Relaxed structures: Pm-3m ScPt(110) on I4/mcm CuAl2(110)

5 cells of ScPt(110) on 4 of CuAl2(110), with [1-10] along [001]; the film is strained by +3.2% and +3.2% in the plane and −2.8% along its normal. The learned potential PET-MAD placed the film on the substrate, for up to three pairs of terminations. DFT then relaxed up to 6 Å on each side of the interface, with the rest of the substrate held and the rest of the film rigid, and the same atoms of each slab alone.

The interface (48 Al, 24 Cu, 25 Pt and 25 Sc atoms), relaxed in r2SCAN+rVV10:
122
Lattice="4.7912 0 0 0 16.9421 0 0 0 35.84" pbc="T T F"
Al 4.788 2.121 6.981
Al 2.392 6.357 6.981
Al 4.788 10.592 6.981
Al 2.392 14.828 6.981
Cu 1.197 0.002 7.419
Cu 3.594 0 7.416
Cu 1.199 4.236 7.416
Cu 3.593 4.237 7.419
Cu 1.197 8.473 7.419
Cu 3.594 8.471 7.416
Cu 1.199 12.707 7.416
Cu 3.593 12.709 7.419
Al 2.395 2.119 8.129
Al 0 6.355 8.129
Al 2.395 10.59 8.129
Al 0 14.826 8.129
Al 4.79 0.754 9.521
Al 4.79 3.489 9.52
Al 2.394 4.99 9.521
Al 2.394 7.725 9.52
Al 4.79 9.226 9.521
Al 4.79 11.96 9.52
Al 2.394 13.461 9.521
Al 2.394 16.196 9.52
Al 2.396 2.118 10.855
Al 0 6.354 10.855
Al 2.396 10.589 10.855
Al 0 14.825 10.855
Cu 1.198 0 11.607
Cu 3.593 0 11.607
Cu 1.198 4.236 11.607
Cu 3.593 4.236 11.607
Cu 1.198 8.471 11.607
Cu 3.593 8.471 11.607
Cu 1.198 12.707 11.607
Cu 3.593 12.707 11.607
Al 0 2.118 12.377
Al 2.396 6.353 12.377
Al 0 10.589 12.377
Al 2.396 14.824 12.377
Al 2.325 0.768 13.725
Al 2.388 3.45 13.715
Al 4.774 4.954 13.73
Al 0.031 7.642 13.655
Al 2.443 9.266 13.659
Al 2.436 11.948 13.693
Al 0.032 13.497 13.706
Al 4.723 16.201 13.728
Al 0.091 10.572 15.036
Al 2.333 14.834 15.032
Al 4.633 2.112 15.138
Al 2.429 6.301 15.062
Cu 1.276 8.433 15.683
Cu 3.684 8.457 15.739
Cu 1.18 4.144 15.845
Cu 3.556 4.222 15.85
Cu 3.676 12.64 15.785
Cu 1.273 12.719 15.801
Cu 3.443 0.002 15.851
Cu 1.038 0.089 15.873
Al 2.445 10.525 16.604
Al 0.064 6.367 16.673
Al 4.606 14.73 16.759
Al 2.322 2.104 17.272
Al 2.07 15.739 17.627
Al 2.345 5.167 17.848
Al 2.554 7.879 17.805
Al 0.118 9.119 17.842
Al 0.216 11.825 17.847
Al 4.697 3.747 17.954
Al 2.662 13 17.985
Al 4.448 0.29 18.137
Pt 3.687 15.074 19.355
Pt 3.844 2.147 19.67
Sc 1.585 10.404 19.932
Sc 1.841 0.295 19.991
Pt 3.774 5.14 19.99
Sc 1.215 6.896 19.981
Pt 3.69 8.563 20.029
Pt 3.846 12.121 20.088
Sc 1.535 3.497 20.218
Sc 1.269 13.932 20.161
Sc 4.202 0.165 22.047
Sc 3.984 3.557 22.249
Pt 1.331 5.395 22.225
Sc 3.788 6.946 22.221
Pt 1.473 8.656 22.17
Sc 3.904 10.312 22.197
Pt 1.411 11.987 22.188
Pt 1.925 1.735 22.282
Sc 3.857 13.726 22.252
Pt 1.853 15.609 22.262
Sc 1.567 0.185 24.445
Pt 3.963 1.879 24.445
Sc 1.567 3.574 24.445
Pt 3.963 5.268 24.445
Sc 1.567 6.962 24.445
Pt 3.963 8.656 24.445
Sc 1.567 10.35 24.445
Pt 3.963 12.045 24.445
Sc 1.567 13.739 24.445
Pt 3.963 15.433 24.445
Sc 3.958 0.187 26.676
Pt 1.553 1.877 26.705
Sc 3.958 3.575 26.676
Pt 1.553 5.266 26.705
Sc 3.958 6.964 26.676
Pt 1.553 8.654 26.705
Sc 3.958 10.352 26.676
Pt 1.553 12.043 26.705
Sc 3.958 13.741 26.676
Pt 1.553 15.431 26.705
Pt 3.947 1.88 28.701
Pt 3.947 5.268 28.701
Pt 3.947 8.656 28.701
Pt 3.947 12.045 28.701
Pt 3.947 15.433 28.701
Sc 1.559 0.188 28.908
Sc 1.559 3.576 28.908
Sc 1.559 6.964 28.908
Sc 1.559 10.353 28.908
Sc 1.559 13.741 28.908

The strained slab of Pm-3m ScPt(110) alone (25 Pt and 25 Sc atoms), relaxed in r2SCAN+rVV10:
50
Lattice="4.7912 0 0 0 16.9421 0 0 0 22.4" pbc="T T F"
Sc 1.594 0.181 6.738
Sc 1.594 3.569 6.738
Sc 1.594 6.958 6.738
Sc 1.594 10.346 6.738
Sc 1.594 13.735 6.738
Pt 3.984 1.873 6.944
Pt 3.984 5.261 6.944
Pt 3.984 8.65 6.944
Pt 3.984 12.038 6.944
Pt 3.984 15.427 6.944
Pt 1.593 1.874 8.94
Pt 1.593 5.262 8.94
Pt 1.593 8.651 8.94
Pt 1.593 12.039 8.94
Pt 1.593 15.428 8.94
Sc 3.99 0.179 8.97
Sc 3.99 3.568 8.97
Sc 3.99 6.956 8.97
Sc 3.99 10.345 8.97
Sc 3.99 13.733 8.97
Sc 1.591 0.179 11.2
Pt 3.987 1.874 11.2
Sc 1.591 3.568 11.2
Pt 3.987 5.262 11.2
Sc 1.591 6.956 11.2
Pt 3.987 8.651 11.2
Sc 1.591 10.345 11.2
Pt 3.987 12.039 11.2
Sc 1.591 13.733 11.2
Pt 3.987 15.428 11.2
Sc 3.982 0.181 13.43
Sc 3.982 3.57 13.43
Sc 3.982 6.958 13.43
Sc 3.982 10.347 13.43
Sc 3.982 13.735 13.43
Pt 1.577 1.872 13.459
Pt 1.577 5.26 13.459
Pt 1.577 8.649 13.459
Pt 1.577 12.037 13.459
Pt 1.577 15.426 13.459
Pt 3.972 1.874 15.456
Pt 3.972 5.263 15.456
Pt 3.972 8.651 15.456
Pt 3.972 12.039 15.456
Pt 3.972 15.428 15.456
Sc 1.583 0.182 15.662
Sc 1.583 3.571 15.662
Sc 1.583 6.959 15.662
Sc 1.583 10.347 15.662
Sc 1.583 13.736 15.662

The interface (48 Al, 24 Cu, 25 Pt and 25 Sc atoms), relaxed in r2SCAN+rVV10:
122
Lattice="4.7912 0 0 0 16.9421 0 0 0 35.84" pbc="T T F"
Al 4.783 0.748 6.97
Al 4.786 3.498 6.968
Al 2.387 4.984 6.97
Al 2.391 7.733 6.968
Al 4.783 9.219 6.97
Al 4.786 11.969 6.968
Al 2.387 13.455 6.97
Al 2.391 16.204 6.968
Al 2.391 2.121 8.22
Al 4.787 6.357 8.22
Al 2.391 10.592 8.22
Al 4.787 14.828 8.22
Cu 1.195 0.005 9.105
Cu 3.589 0.005 9.107
Cu 1.194 4.24 9.107
Cu 3.59 4.241 9.105
Cu 1.195 8.476 9.105
Cu 3.589 8.476 9.107
Cu 1.194 12.711 9.107
Cu 3.59 12.712 9.105
Al 4.786 2.123 9.808
Al 2.39 6.359 9.808
Al 4.786 10.594 9.808
Al 2.39 14.83 9.808
Al 2.392 0.781 11.203
Al 2.393 3.469 11.201
Al 4.788 5.017 11.203
Al 4.789 7.705 11.201
Al 2.392 9.252 11.203
Al 2.393 11.94 11.201
Al 4.788 13.488 11.203
Al 4.789 16.175 11.201
Al 0 2.118 12.528
Al 2.396 6.353 12.528
Al 0 10.589 12.528
Al 2.396 14.824 12.528
Cu 1.2 4.264 13.321
Cu 3.597 4.256 13.321
Cu 1.201 8.444 13.321
Cu 3.597 8.453 13.321
Cu 1.193 12.719 13.26
Cu 3.598 12.718 13.268
Cu 1.194 16.932 13.259
Cu 3.597 16.932 13.268
Al 2.398 2.123 13.913
Al 2.398 10.587 13.914
Al 4.787 6.355 14.096
Al 0.002 14.825 14.081
Al 4.764 0.79 15.31
Al 4.764 11.916 15.311
Al 2.42 13.475 15.335
Al 2.419 16.173 15.333
Al 0.004 3.583 15.467
Al 2.41 4.993 15.495
Al 2.41 7.713 15.496
Al 0.004 9.123 15.468
Al 2.392 2.141 16.505
Al 2.393 10.564 16.506
Al 0.016 6.353 16.764
Al 4.697 14.823 16.789
Cu 1.185 12.729 17.302
Cu 1.185 16.918 17.302
Cu 3.54 12.763 17.578
Cu 3.54 16.885 17.572
Cu 1.205 4.212 17.684
Cu 3.615 4.207 17.703
Cu 1.205 8.492 17.685
Cu 3.615 8.497 17.704
Al 4.782 2 17.758
Al 4.782 10.705 17.76
Al 2.266 14.825 17.974
Al 2.417 6.352 18.082
Pt 2.36 1.916 19.015
Pt 2.36 10.786 19.016
Sc 0.033 6.349 19.801
Sc 0.499 13.016 19.89
Sc 0.492 16.627 19.889
Pt 2.422 4.669 20.093
Pt 2.422 8.03 20.094
Sc 0.06 3.031 20.231
Sc 0.06 9.668 20.232
Pt 3.142 14.818 20.219
Sc 2.541 2.954 22.24
Pt 0.056 4.79 22.212
Sc 2.496 6.348 22.215
Pt 0.055 7.905 22.211
Sc 2.541 9.74 22.242
Sc 2.781 13.098 22.187
Pt 0.459 14.818 22.198
Sc 2.778 16.539 22.187
Pt 0.41 1.136 22.274
Pt 0.415 11.562 22.274
Pt 2.623 1.265 24.446
Sc 0.227 2.959 24.446
Pt 2.623 4.654 24.446
Sc 0.227 6.348 24.446
Pt 2.623 8.042 24.446
Sc 0.227 9.736 24.446
Pt 2.623 11.431 24.446
Sc 0.227 13.125 24.446
Pt 2.623 14.819 24.446
Sc 0.227 16.513 24.446
Pt 0.214 1.263 26.705
Sc 2.619 2.961 26.676
Pt 0.214 4.652 26.705
Sc 2.619 6.35 26.676
Pt 0.214 8.04 26.705
Sc 2.619 9.738 26.676
Pt 0.214 11.429 26.705
Sc 2.619 13.127 26.676
Pt 0.214 14.817 26.705
Sc 2.619 16.515 26.676
Pt 2.608 1.266 28.701
Pt 2.608 4.654 28.701
Pt 2.608 8.042 28.701
Pt 2.608 11.431 28.701
Pt 2.608 14.819 28.701
Sc 0.22 2.962 28.908
Sc 0.22 6.35 28.908
Sc 0.22 9.739 28.908
Sc 0.22 13.127 28.908
Sc 0.22 16.516 28.908
